Relaxed structures from a DFT study of these cases:
- a 2-atom Al cluster on Ru(0001)
- a single Al adatom on Ru(0001)
- a 3-atom Al cluster on Ru(0001)
- a 4-atom Al cluster on Ru(0001)
- a 5-atom Al cluster on Ru(0001)
- a 6-atom Al cluster on Ru(0001)

They can include metastable forms and reference structures, such as a clean host or a free molecule. Learned potentials proposed many of the starting structures, and made any amorphous part.

A slab (Al4Ru64), relaxed in RPBE with the first 32 atoms held:
68
Lattice="10.9376 0 0 5.4688 9.4723 0 0 0 25.2491" pbc="T T F"
Ru 0 0 2.028
Ru 2.735 0 2.028
Ru 5.469 0 2.028
Ru 8.203 0 2.028
Ru 1.367 2.368 2.028
Ru 4.102 2.368 2.028
Ru 6.837 2.368 2.028
Ru 9.57 2.368 2.028
Ru 2.735 4.737 2.028
Ru 5.469 4.737 2.028
Ru 8.203 4.737 2.028
Ru 10.937 4.737 2.028
Ru 4.102 7.104 2.028
Ru 6.836 7.104 2.028
Ru 9.57 7.104 2.028
Ru 12.305 7.104 2.028
Ru 2.735 1.579 4.185
Ru 5.469 1.579 4.185
Ru 8.203 1.579 4.185
Ru 10.937 1.579 4.185
Ru 4.102 3.947 4.185
Ru 6.836 3.947 4.185
Ru 9.57 3.947 4.185
Ru 12.305 3.947 4.185
Ru 5.469 6.315 4.185
Ru 8.203 6.315 4.185
Ru 10.937 6.315 4.185
Ru 13.672 6.315 4.185
Ru 6.837 8.683 4.185
Ru 9.57 8.683 4.185
Ru 12.305 8.683 4.185
Ru 15.039 8.683 4.185
Ru 5.467 0 6.33
Ru 8.209 0 6.345
Ru 10.936 0.005 6.338
Ru 1.376 2.353 6.318
Ru 4.091 2.371 6.338
Ru 6.833 2.364 6.329
Ru 9.581 2.369 6.312
Ru 2.744 4.729 6.34
Ru 5.466 4.745 6.332
Ru 8.216 4.744 6.335
Ru 10.932 4.736 6.338
Ru 4.118 7.107 6.302
Ru 9.559 7.113 6.314
Ru 12.31 7.103 6.335
Ru 8.208 9.468 6.343
Ru 6.837 7.111 6.351
Ru 2.74 1.564 8.418
Ru 5.465 1.589 8.419
Ru 10.943 1.572 8.42
Ru 6.839 3.947 8.418
Ru 12.299 3.894 8.447
Ru 5.478 6.32 8.42
Ru 8.2 6.317 8.418
Ru 13.714 6.338 8.435
Ru 6.831 8.688 8.42
Ru 9.567 8.689 8.416
Ru 8.195 1.671 8.451
Ru 4.167 3.916 8.464
Ru 9.52 3.915 8.47
Ru 10.909 6.363 8.453
Ru 15.12 8.634 8.451
Ru 12.243 8.681 8.471
Al 8.212 0.07 10.358
Al 2.766 4.717 10.412
Al 10.909 4.749 10.425
Al 12.328 7.095 10.513

A slab (Al4Ru64), relaxed in PBEsol with the first 32 atoms held:
68
Lattice="10.7644 0 0 5.3822 9.3222 0 0 0 24.8492" pbc="T T F"
Ru 0 0 1.996
Ru 2.692 0 1.996
Ru 5.382 0 1.996
Ru 8.073 0 1.996
Ru 1.345 2.33 1.996
Ru 4.037 2.33 1.996
Ru 6.728 2.33 1.996
Ru 9.419 2.33 1.996
Ru 2.692 4.662 1.996
Ru 5.382 4.662 1.996
Ru 8.073 4.662 1.996
Ru 10.764 4.662 1.996
Ru 4.037 6.992 1.996
Ru 6.728 6.992 1.996
Ru 9.419 6.992 1.996
Ru 12.11 6.992 1.996
Ru 2.692 1.554 4.119
Ru 5.382 1.554 4.119
Ru 8.073 1.554 4.119
Ru 10.764 1.554 4.119
Ru 4.037 3.884 4.119
Ru 6.728 3.884 4.119
Ru 9.419 3.884 4.119
Ru 12.11 3.884 4.119
Ru 5.382 6.215 4.119
Ru 8.073 6.215 4.119
Ru 10.764 6.215 4.119
Ru 13.456 6.215 4.119
Ru 6.728 8.546 4.119
Ru 9.419 8.546 4.119
Ru 12.11 8.546 4.119
Ru 14.801 8.546 4.119
Ru 5.377 -0.001 6.232
Ru 10.761 0.004 6.239
Ru 1.349 2.315 6.221
Ru 4.026 2.33 6.239
Ru 6.722 2.326 6.23
Ru 9.425 2.329 6.216
Ru 2.695 4.654 6.239
Ru 5.377 4.668 6.235
Ru 8.08 4.667 6.236
Ru 10.756 4.66 6.236
Ru 4.049 6.992 6.206
Ru 9.404 6.999 6.217
Ru 12.111 6.989 6.234
Ru 8.076 9.317 6.245
Ru 13.457 9.321 6.24
Ru 6.726 6.995 6.251
Ru 2.693 1.537 8.293
Ru 10.768 1.546 8.298
Ru 5.376 1.561 8.294
Ru 8.062 1.637 8.317
Ru 12.103 3.835 8.317
Ru 4.096 3.853 8.329
Ru 6.726 3.884 8.292
Ru 9.369 3.852 8.333
Ru 5.389 6.218 8.295
Ru 8.065 6.215 8.292
Ru 13.491 6.236 8.306
Ru 10.734 6.256 8.321
Ru 6.722 8.549 8.292
Ru 9.412 8.55 8.292
Ru 12.052 8.544 8.336
Ru 14.873 8.5 8.317
Al 8.086 0.07 10.214
Al 2.726 4.64 10.262
Al 10.722 4.662 10.274
Al 12.115 6.989 10.358

A slab (Al4Ru64), relaxed in RPBE with the first 32 atoms held:
68
Lattice="10.9376 0 0 5.4688 9.4723 0 0 0 25.2491" pbc="T T F"
Ru 0 0 2.028
Ru 2.735 0 2.028
Ru 5.469 0 2.028
Ru 8.203 0 2.028
Ru 1.367 2.368 2.028
Ru 4.102 2.368 2.028
Ru 6.837 2.368 2.028
Ru 9.57 2.368 2.028
Ru 2.735 4.737 2.028
Ru 5.469 4.737 2.028
Ru 8.203 4.737 2.028
Ru 10.937 4.737 2.028
Ru 4.102 7.104 2.028
Ru 6.836 7.104 2.028
Ru 9.57 7.104 2.028
Ru 12.305 7.104 2.028
Ru 2.735 1.579 4.185
Ru 5.469 1.579 4.185
Ru 8.203 1.579 4.185
Ru 10.937 1.579 4.185
Ru 4.102 3.947 4.185
Ru 6.836 3.947 4.185
Ru 9.57 3.947 4.185
Ru 12.305 3.947 4.185
Ru 5.469 6.315 4.185
Ru 8.203 6.315 4.185
Ru 10.937 6.315 4.185
Ru 13.672 6.315 4.185
Ru 6.837 8.683 4.185
Ru 9.57 8.683 4.185
Ru 12.305 8.683 4.185
Ru 15.039 8.683 4.185
Ru 2.736 0.012 6.316
Ru 5.474 0.003 6.333
Ru 8.204 0.003 6.333
Ru 10.942 0.012 6.316
Ru 4.098 2.374 6.344
Ru 6.839 2.368 6.333
Ru 9.58 2.374 6.344
Ru 5.463 4.734 6.316
Ru 8.215 4.734 6.316
Ru 6.839 7.106 6.326
Ru 9.581 7.1 6.316
Ru 12.308 7.098 6.344
Ru 15.034 7.1 6.316
Ru 12.308 2.378 6.352
Ru 10.947 4.734 6.352
Ru 13.668 4.734 6.353
Ru 2.734 1.572 8.425
Ru 10.942 1.573 8.425
Ru 12.307 3.948 8.428
Ru 4.11 3.955 8.425
Ru 6.838 4.024 8.423
Ru 9.568 3.954 8.425
Ru 5.462 6.311 8.407
Ru 8.215 6.311 8.408
Ru 10.932 6.319 8.425
Ru 13.682 6.318 8.425
Ru 9.508 8.647 8.422
Ru 15.107 8.646 8.423
Ru 6.839 8.695 8.408
Ru 5.43 1.604 8.481
Ru 8.248 1.605 8.48
Ru 12.307 8.637 8.481
Al 6.841 2.663 10.459
Al 10.68 9.326 10.46
Al 13.932 9.331 10.459
Al 6.835 0.787 12.252

A slab (Al4Ru64), relaxed in PBEsol with the first 32 atoms held:
68
Lattice="10.7644 0 0 5.3822 9.3222 0 0 0 24.8492" pbc="T T F"
Ru 0 0 1.996
Ru 2.692 0 1.996
Ru 5.382 0 1.996
Ru 8.073 0 1.996
Ru 1.345 2.33 1.996
Ru 4.037 2.33 1.996
Ru 6.728 2.33 1.996
Ru 9.419 2.33 1.996
Ru 2.692 4.662 1.996
Ru 5.382 4.662 1.996
Ru 8.073 4.662 1.996
Ru 10.764 4.662 1.996
Ru 4.037 6.992 1.996
Ru 6.728 6.992 1.996
Ru 9.419 6.992 1.996
Ru 12.11 6.992 1.996
Ru 2.692 1.554 4.119
Ru 5.382 1.554 4.119
Ru 8.073 1.554 4.119
Ru 10.764 1.554 4.119
Ru 4.037 3.884 4.119
Ru 6.728 3.884 4.119
Ru 9.419 3.884 4.119
Ru 12.11 3.884 4.119
Ru 5.382 6.215 4.119
Ru 8.073 6.215 4.119
Ru 10.764 6.215 4.119
Ru 13.456 6.215 4.119
Ru 6.728 8.546 4.119
Ru 9.419 8.546 4.119
Ru 12.11 8.546 4.119
Ru 14.801 8.546 4.119
Ru 2.688 0.009 6.218
Ru 5.383 0.001 6.233
Ru 8.07 0 6.232
Ru 10.765 0.009 6.218
Ru 4.03 2.333 6.243
Ru 6.726 2.327 6.232
Ru 9.423 2.333 6.243
Ru 5.372 4.658 6.218
Ru 8.081 4.658 6.218
Ru 6.726 6.991 6.226
Ru 9.425 6.985 6.218
Ru 12.109 6.985 6.243
Ru 14.793 6.985 6.218
Ru 12.109 2.336 6.252
Ru 10.768 4.658 6.252
Ru 13.449 4.658 6.252
Ru 2.687 1.546 8.298
Ru 10.767 1.546 8.298
Ru 5.342 1.576 8.349
Ru 8.112 1.576 8.348
Ru 4.041 3.89 8.298
Ru 9.413 3.89 8.298
Ru 12.109 3.884 8.299
Ru 6.727 3.956 8.29
Ru 5.372 6.209 8.282
Ru 8.081 6.209 8.282
Ru 10.755 6.215 8.298
Ru 13.463 6.215 8.298
Ru 9.355 8.508 8.291
Ru 12.109 8.499 8.35
Ru 14.863 8.509 8.29
Ru 6.726 8.555 8.282
Al 6.729 2.618 10.304
Al 10.51 9.177 10.305
Al 13.707 9.181 10.304
Al 6.724 0.774 12.09

A slab (Al5Ru64), relaxed in r2SCAN+rVV10 with the first 32 atoms held:
69
Lattice="10.7864 0 0 5.3932 9.3413 0 0 0 24.9" pbc="T T F"
Ru 0 0 2
Ru 2.697 0 2
Ru 5.393 0 2
Ru 8.09 0 2
Ru 1.348 2.335 2
Ru 4.045 2.335 2
Ru 6.742 2.335 2
Ru 9.438 2.335 2
Ru 2.697 4.671 2
Ru 5.393 4.671 2
Ru 8.09 4.671 2
Ru 10.786 4.671 2
Ru 4.045 7.006 2
Ru 6.742 7.006 2
Ru 9.438 7.006 2
Ru 12.135 7.006 2
Ru 2.697 1.557 4.127
Ru 5.393 1.557 4.127
Ru 8.09 1.557 4.127
Ru 10.786 1.557 4.127
Ru 4.045 3.892 4.127
Ru 6.742 3.892 4.127
Ru 9.438 3.892 4.127
Ru 12.135 3.892 4.127
Ru 5.393 6.228 4.127
Ru 8.09 6.228 4.127
Ru 10.786 6.228 4.127
Ru 13.483 6.228 4.127
Ru 6.742 8.563 4.127
Ru 9.438 8.563 4.127
Ru 12.135 8.563 4.127
Ru 14.831 8.563 4.127
Ru 2.712 0.005 6.234
Ru 8.083 0.008 6.231
Ru 1.357 2.334 6.229
Ru 4.052 2.326 6.234
Ru 9.44 2.326 6.246
Ru 5.406 4.656 6.232
Ru 8.082 4.679 6.237
Ru 10.798 4.679 6.245
Ru 6.765 7.009 6.233
Ru 12.128 7.013 6.231
Ru 14.828 7.013 6.243
Ru 5.397 0.001 6.268
Ru 10.786 0.008 6.258
Ru 6.73 2.337 6.255
Ru 13.481 4.674 6.258
Ru 9.435 7.02 6.256
Ru 5.394 1.549 8.312
Ru 2.702 1.557 8.302
Ru 8.085 1.566 8.304
Ru 4.056 3.848 8.338
Ru 9.445 3.892 8.297
Ru 5.387 6.235 8.294
Ru 10.78 6.232 8.304
Ru 6.788 8.58 8.337
Ru 9.447 8.571 8.312
Ru 12.131 8.569 8.3
Ru 10.79 1.625 8.358
Ru 6.79 3.86 8.351
Ru 12.081 3.861 8.356
Ru 8.146 6.206 8.352
Ru 13.454 6.278 8.352
Ru 14.776 8.567 8.351
Al 10.789 0.044 10.278
Al 5.419 4.605 10.319
Al 13.449 4.653 10.278
Al 6.815 7.023 10.319
Al 14.812 7.021 10.39

A slab (Al5Ru64), relaxed in r2SCAN+rVV10 with the first 32 atoms held:
69
Lattice="10.7864 0 0 5.3932 9.3413 0 0 0 24.9" pbc="T T F"
Ru 0 0 2
Ru 2.697 0 2
Ru 5.393 0 2
Ru 8.09 0 2
Ru 1.348 2.335 2
Ru 4.045 2.335 2
Ru 6.742 2.335 2
Ru 9.438 2.335 2
Ru 2.697 4.671 2
Ru 5.393 4.671 2
Ru 8.09 4.671 2
Ru 10.786 4.671 2
Ru 4.045 7.006 2
Ru 6.742 7.006 2
Ru 9.438 7.006 2
Ru 12.135 7.006 2
Ru 2.697 1.557 4.127
Ru 5.393 1.557 4.127
Ru 8.09 1.557 4.127
Ru 10.786 1.557 4.127
Ru 4.045 3.892 4.127
Ru 6.742 3.892 4.127
Ru 9.438 3.892 4.127
Ru 12.135 3.892 4.127
Ru 5.393 6.228 4.127
Ru 8.09 6.228 4.127
Ru 10.786 6.228 4.127
Ru 13.483 6.228 4.127
Ru 6.742 8.563 4.127
Ru 9.438 8.563 4.127
Ru 12.135 8.563 4.127
Ru 14.831 8.563 4.127
Ru 5.385 0.003 6.236
Ru 8.098 0.003 6.246
Ru 4.033 2.326 6.234
Ru 6.734 2.33 6.234
Ru 9.447 2.324 6.207
Ru 5.396 4.682 6.229
Ru 8.089 4.68 6.231
Ru 10.79 4.67 6.239
Ru 4.047 7.003 6.247
Ru 12.138 6.999 6.232
Ru 0.002 0.004 6.257
Ru 1.353 2.337 6.275
Ru 13.478 4.666 6.253
Ru 6.738 7.017 6.263
Ru 9.43 7.011 6.252
Ru 8.087 9.337 6.263
Ru 2.703 1.547 8.312
Ru 5.392 1.563 8.299
Ru 8.08 1.645 8.323
Ru 10.787 1.556 8.314
Ru 4.119 3.852 8.301
Ru 6.743 3.892 8.294
Ru 9.38 3.854 8.302
Ru 5.39 6.226 8.311
Ru 8.089 6.222 8.307
Ru 10.745 6.257 8.346
Ru 14.9 8.523 8.341
Ru 6.735 8.565 8.315
Ru 9.439 8.571 8.309
Ru 12.081 8.552 8.326
Ru 12.122 3.866 8.398
Ru 13.526 6.242 8.353
Al 8.062 0.093 10.21
Al 3.005 4.549 10.315
Al 10.458 4.619 10.323
Al 12.066 7.096 10.372
Al 12.157 5.171 12.139

A slab (Al5Ru64), relaxed in RPBE with the first 32 atoms held:
69
Lattice="10.9376 0 0 5.4688 9.4723 0 0 0 25.2491" pbc="T T F"
Ru 0 0 2.028
Ru 2.735 0 2.028
Ru 5.469 0 2.028
Ru 8.203 0 2.028
Ru 1.367 2.368 2.028
Ru 4.102 2.368 2.028
Ru 6.837 2.368 2.028
Ru 9.57 2.368 2.028
Ru 2.735 4.737 2.028
Ru 5.469 4.737 2.028
Ru 8.203 4.737 2.028
Ru 10.937 4.737 2.028
Ru 4.102 7.104 2.028
Ru 6.836 7.104 2.028
Ru 9.57 7.104 2.028
Ru 12.305 7.104 2.028
Ru 2.735 1.579 4.185
Ru 5.469 1.579 4.185
Ru 8.203 1.579 4.185
Ru 10.937 1.579 4.185
Ru 4.102 3.947 4.185
Ru 6.836 3.947 4.185
Ru 9.57 3.947 4.185
Ru 12.305 3.947 4.185
Ru 5.469 6.315 4.185
Ru 8.203 6.315 4.185
Ru 10.937 6.315 4.185
Ru 13.672 6.315 4.185
Ru 6.837 8.683 4.185
Ru 9.57 8.683 4.185
Ru 12.305 8.683 4.185
Ru 15.039 8.683 4.185
Ru 2.75 0.005 6.321
Ru 8.197 0.008 6.317
Ru 10.937 0.008 6.344
Ru 1.376 2.367 6.315
Ru 4.109 2.358 6.321
Ru 6.825 2.369 6.342
Ru 9.573 2.359 6.332
Ru 5.482 4.721 6.319
Ru 8.196 4.745 6.324
Ru 10.949 4.745 6.332
Ru 13.67 4.74 6.344
Ru 6.86 7.107 6.32
Ru 9.567 7.119 6.343
Ru 12.298 7.111 6.317
Ru 15.036 7.111 6.33
Ru 5.473 0.001 6.355
Ru 2.74 1.579 8.415
Ru 5.469 1.571 8.425
Ru 8.199 1.588 8.417
Ru 9.577 3.946 8.41
Ru 5.462 6.322 8.407
Ru 10.931 6.319 8.417
Ru 9.58 8.691 8.425
Ru 12.301 8.689 8.413
Ru 10.941 1.648 8.472
Ru 4.113 3.902 8.451
Ru 6.886 3.914 8.465
Ru 12.25 3.915 8.47
Ru 8.26 6.293 8.466
Ru 13.643 6.366 8.465
Ru 6.883 8.7 8.45
Ru 14.983 8.687 8.465
Al 10.94 0.044 10.419
Al 13.637 4.718 10.419
Al 5.495 4.67 10.46
Al 6.911 7.122 10.46
Al 15.019 7.119 10.532

A slab (Al5Ru64), relaxed in PBEsol with the first 32 atoms held:
69
Lattice="10.7644 0 0 5.3822 9.3222 0 0 0 24.8492" pbc="T T F"
Ru 0 0 1.996
Ru 2.692 0 1.996
Ru 5.382 0 1.996
Ru 8.073 0 1.996
Ru 1.345 2.33 1.996
Ru 4.037 2.33 1.996
Ru 6.728 2.33 1.996
Ru 9.419 2.33 1.996
Ru 2.692 4.662 1.996
Ru 5.382 4.662 1.996
Ru 8.073 4.662 1.996
Ru 10.764 4.662 1.996
Ru 4.037 6.992 1.996
Ru 6.728 6.992 1.996
Ru 9.419 6.992 1.996
Ru 12.11 6.992 1.996
Ru 2.692 1.554 4.119
Ru 5.382 1.554 4.119
Ru 8.073 1.554 4.119
Ru 10.764 1.554 4.119
Ru 4.037 3.884 4.119
Ru 6.728 3.884 4.119
Ru 9.419 3.884 4.119
Ru 12.11 3.884 4.119
Ru 5.382 6.215 4.119
Ru 8.073 6.215 4.119
Ru 10.764 6.215 4.119
Ru 13.456 6.215 4.119
Ru 6.728 8.546 4.119
Ru 9.419 8.546 4.119
Ru 12.11 8.546 4.119
Ru 14.801 8.546 4.119
Ru 2.701 0.003 6.224
Ru 8.063 0.006 6.22
Ru 10.76 0.003 6.239
Ru 1.351 2.326 6.219
Ru 4.038 2.318 6.224
Ru 6.715 2.328 6.242
Ru 9.415 2.322 6.234
Ru 5.388 4.646 6.219
Ru 8.063 4.665 6.227
Ru 10.769 4.667 6.234
Ru 13.449 4.661 6.24
Ru 6.742 6.992 6.219
Ru 9.414 7.002 6.242
Ru 12.098 6.997 6.22
Ru 14.794 6.994 6.232
Ru 10.765 9.321 6.257
Ru 5.379 1.543 8.299
Ru 2.693 1.551 8.295
Ru 8.065 1.56 8.293
Ru 10.764 1.616 8.333
Ru 4.043 3.843 8.319
Ru 6.772 3.85 8.33
Ru 9.421 3.882 8.287
Ru 12.054 3.851 8.333
Ru 5.374 6.219 8.284
Ru 8.124 6.192 8.329
Ru 10.754 6.217 8.293
Ru 13.425 6.257 8.332
Ru 12.103 8.548 8.29
Ru 14.748 8.548 8.332
Ru 6.766 8.559 8.32
Ru 9.426 8.552 8.299
Al 10.764 0.056 10.27
Al 5.409 4.579 10.309
Al 13.406 4.632 10.269
Al 6.811 7.008 10.309
Al 14.765 7.011 10.377

A slab (Al5Ru64), relaxed in RPBE with the first 32 atoms held:
69
Lattice="10.9376 0 0 5.4688 9.4723 0 0 0 25.2491" pbc="T T F"
Ru 0 0 2.028
Ru 2.735 0 2.028
Ru 5.469 0 2.028
Ru 8.203 0 2.028
Ru 1.367 2.368 2.028
Ru 4.102 2.368 2.028
Ru 6.837 2.368 2.028
Ru 9.57 2.368 2.028
Ru 2.735 4.737 2.028
Ru 5.469 4.737 2.028
Ru 8.203 4.737 2.028
Ru 10.937 4.737 2.028
Ru 4.102 7.104 2.028
Ru 6.836 7.104 2.028
Ru 9.57 7.104 2.028
Ru 12.305 7.104 2.028
Ru 2.735 1.579 4.185
Ru 5.469 1.579 4.185
Ru 8.203 1.579 4.185
Ru 10.937 1.579 4.185
Ru 4.102 3.947 4.185
Ru 6.836 3.947 4.185
Ru 9.57 3.947 4.185
Ru 12.305 3.947 4.185
Ru 5.469 6.315 4.185
Ru 8.203 6.315 4.185
Ru 10.937 6.315 4.185
Ru 13.672 6.315 4.185
Ru 6.837 8.683 4.185
Ru 9.57 8.683 4.185
Ru 12.305 8.683 4.185
Ru 15.039 8.683 4.185
Ru 0.002 0.004 6.344
Ru 5.461 0.004 6.322
Ru 8.212 0.004 6.332
Ru 4.091 2.359 6.322
Ru 6.828 2.363 6.322
Ru 9.579 2.358 6.295
Ru 2.731 4.731 6.338
Ru 5.473 4.747 6.318
Ru 8.203 4.746 6.319
Ru 10.941 4.736 6.325
Ru 4.105 7.102 6.333
Ru 9.563 7.109 6.338
Ru 12.308 7.097 6.316
Ru 1.372 2.368 6.358
Ru 6.833 7.114 6.351
Ru 8.201 9.468 6.35
Ru 2.74 1.568 8.425
Ru 5.467 1.585 8.413
Ru 10.94 1.578 8.427
Ru 8.194 1.664 8.439
Ru 4.174 3.908 8.421
Ru 6.838 3.947 8.409
Ru 9.514 3.91 8.42
Ru 5.467 6.313 8.425
Ru 8.203 6.309 8.421
Ru 6.83 8.686 8.426
Ru 9.571 8.692 8.421
Ru 12.251 8.671 8.439
Ru 12.293 3.92 8.504
Ru 10.899 6.347 8.464
Ru 13.717 6.331 8.465
Ru 15.105 8.645 8.454
Al 8.163 0.089 10.359
Al 3.017 4.63 10.456
Al 10.627 4.691 10.465
Al 12.248 7.193 10.519
Al 12.317 5.258 12.35

A slab (Al5Ru64), relaxed in PBEsol with the first 32 atoms held:
69
Lattice="10.7644 0 0 5.3822 9.3222 0 0 0 24.8492" pbc="T T F"
Ru 0 0 1.996
Ru 2.692 0 1.996
Ru 5.382 0 1.996
Ru 8.073 0 1.996
Ru 1.345 2.33 1.996
Ru 4.037 2.33 1.996
Ru 6.728 2.33 1.996
Ru 9.419 2.33 1.996
Ru 2.692 4.662 1.996
Ru 5.382 4.662 1.996
Ru 8.073 4.662 1.996
Ru 10.764 4.662 1.996
Ru 4.037 6.992 1.996
Ru 6.728 6.992 1.996
Ru 9.419 6.992 1.996
Ru 12.11 6.992 1.996
Ru 2.692 1.554 4.119
Ru 5.382 1.554 4.119
Ru 8.073 1.554 4.119
Ru 10.764 1.554 4.119
Ru 4.037 3.884 4.119
Ru 6.728 3.884 4.119
Ru 9.419 3.884 4.119
Ru 12.11 3.884 4.119
Ru 5.382 6.215 4.119
Ru 8.073 6.215 4.119
Ru 10.764 6.215 4.119
Ru 13.456 6.215 4.119
Ru 6.728 8.546 4.119
Ru 9.419 8.546 4.119
Ru 12.11 8.546 4.119
Ru 14.801 8.546 4.119
Ru 0.002 0.004 6.244
Ru 5.375 0.004 6.224
Ru 8.082 0.003 6.232
Ru 4.027 2.321 6.222
Ru 6.72 2.326 6.222
Ru 9.428 2.32 6.198
Ru 5.387 4.672 6.219
Ru 8.072 4.671 6.219
Ru 10.769 4.661 6.227
Ru 13.451 4.657 6.239
Ru 4.039 6.989 6.234
Ru 9.412 6.997 6.239
Ru 12.113 6.986 6.22
Ru 1.349 2.331 6.258
Ru 6.725 7.001 6.251
Ru 8.072 9.318 6.251
Ru 2.697 1.543 8.299
Ru 5.381 1.559 8.287
Ru 8.063 1.636 8.305
Ru 10.766 1.552 8.302
Ru 4.109 3.845 8.286
Ru 9.363 3.848 8.285
Ru 6.729 3.886 8.282
Ru 5.381 6.212 8.299
Ru 8.071 6.21 8.295
Ru 10.726 6.242 8.332
Ru 13.496 6.231 8.337
Ru 6.724 8.548 8.299
Ru 12.062 8.539 8.308
Ru 14.865 8.509 8.323
Ru 9.418 8.555 8.296
Ru 12.1 3.861 8.374
Al 8.053 0.097 10.206
Al 2.995 4.551 10.302
Al 10.438 4.606 10.311
Al 12.037 7.089 10.359
Al 12.127 5.168 12.149

A slab (Al6Ru64), relaxed in r2SCAN+rVV10 with the first 32 atoms held:
70
Lattice="10.7864 0 0 5.3932 9.3413 0 0 0 24.9" pbc="T T F"
Ru 0 0 2
Ru 2.697 0 2
Ru 5.393 0 2
Ru 8.09 0 2
Ru 1.348 2.335 2
Ru 4.045 2.335 2
Ru 6.742 2.335 2
Ru 9.438 2.335 2
Ru 2.697 4.671 2
Ru 5.393 4.671 2
Ru 8.09 4.671 2
Ru 10.786 4.671 2
Ru 4.045 7.006 2
Ru 6.742 7.006 2
Ru 9.438 7.006 2
Ru 12.135 7.006 2
Ru 2.697 1.557 4.127
Ru 5.393 1.557 4.127
Ru 8.09 1.557 4.127
Ru 10.786 1.557 4.127
Ru 4.045 3.892 4.127
Ru 6.742 3.892 4.127
Ru 9.438 3.892 4.127
Ru 12.135 3.892 4.127
Ru 5.393 6.228 4.127
Ru 8.09 6.228 4.127
Ru 10.786 6.228 4.127
Ru 13.483 6.228 4.127
Ru 6.742 8.563 4.127
Ru 9.438 8.563 4.127
Ru 12.135 8.563 4.127
Ru 14.831 8.563 4.127
Ru 5.394 0.001 6.216
Ru 10.786 0.001 6.217
Ru 1.355 2.34 6.243
Ru 4.038 2.34 6.243
Ru 6.73 2.342 6.231
Ru 9.45 2.342 6.231
Ru 2.697 4.671 6.199
Ru 5.386 4.674 6.243
Ru 8.09 4.67 6.217
Ru 10.794 4.674 6.243
Ru 4.043 6.998 6.243
Ru 12.136 6.998 6.243
Ru 13.483 9.328 6.231
Ru 6.743 7.007 6.256
Ru 9.436 7.007 6.256
Ru 8.09 9.339 6.256
Ru 2.696 1.546 8.316
Ru 5.359 1.528 8.348
Ru 10.822 1.528 8.348
Ru 8.09 1.557 8.309
Ru 4.022 3.906 8.339
Ru 6.749 3.937 8.348
Ru 9.431 3.938 8.348
Ru 12.158 3.906 8.339
Ru 5.402 6.233 8.316
Ru 8.091 6.245 8.299
Ru 10.777 6.233 8.316
Ru 13.483 6.201 8.339
Ru 12.092 8.547 8.348
Ru 14.874 8.547 8.348
Ru 6.757 8.555 8.299
Ru 9.424 8.555 8.299
Al 5.376 3.122 10.316
Al 10.8 3.122 10.316
Al 13.481 7.767 10.317
Al 6.688 0.749 10.393
Al 9.488 0.749 10.393
Al 8.089 3.173 10.393

A slab (Al6Ru64), relaxed in r2SCAN+rVV10 with the first 32 atoms held:
70
Lattice="10.7864 0 0 5.3932 9.3413 0 0 0 24.9" pbc="T T F"
Ru 0 0 2
Ru 2.697 0 2
Ru 5.393 0 2
Ru 8.09 0 2
Ru 1.348 2.335 2
Ru 4.045 2.335 2
Ru 6.742 2.335 2
Ru 9.438 2.335 2
Ru 2.697 4.671 2
Ru 5.393 4.671 2
Ru 8.09 4.671 2
Ru 10.786 4.671 2
Ru 4.045 7.006 2
Ru 6.742 7.006 2
Ru 9.438 7.006 2
Ru 12.135 7.006 2
Ru 2.697 1.557 4.127
Ru 5.393 1.557 4.127
Ru 8.09 1.557 4.127
Ru 10.786 1.557 4.127
Ru 4.045 3.892 4.127
Ru 6.742 3.892 4.127
Ru 9.438 3.892 4.127
Ru 12.135 3.892 4.127
Ru 5.393 6.228 4.127
Ru 8.09 6.228 4.127
Ru 10.786 6.228 4.127
Ru 13.483 6.228 4.127
Ru 6.742 8.563 4.127
Ru 9.438 8.563 4.127
Ru 12.135 8.563 4.127
Ru 14.831 8.563 4.127
Ru 4.048 2.346 6.232
Ru 9.441 2.326 6.234
Ru 2.705 4.681 6.236
Ru 5.391 4.681 6.236
Ru 8.083 4.679 6.233
Ru 10.801 4.679 6.234
Ru 6.734 7.008 6.236
Ru 12.148 7.008 6.236
Ru 5.391 9.334 6.236
Ru 8.086 9.339 6.232
Ru 10.797 9.339 6.232
Ru 13.491 9.335 6.236
Ru 1.352 2.337 6.258
Ru 6.745 2.337 6.259
Ru 4.048 7.008 6.262
Ru 9.441 7.009 6.259
Ru 8.115 1.511 8.347
Ru 10.767 1.511 8.347
Ru 4.048 3.899 8.302
Ru 6.714 3.937 8.347
Ru 9.441 3.894 8.308
Ru 12.167 3.938 8.347
Ru 5.383 6.237 8.305
Ru 8.04 6.234 8.347
Ru 10.841 6.234 8.347
Ru 13.499 6.237 8.304
Ru 14.834 8.549 8.305
Ru 6.74 8.563 8.301
Ru 12.141 8.563 8.302
Ru 2.757 1.526 8.36
Ru 5.339 1.526 8.359
Ru 9.441 8.631 8.36
Al 1.385 2.319 10.286
Al 6.711 2.318 10.286
Al 9.442 7.047 10.286
Al 9.441 2.281 10.382
Al 8.044 4.701 10.382
Al 10.839 4.701 10.382
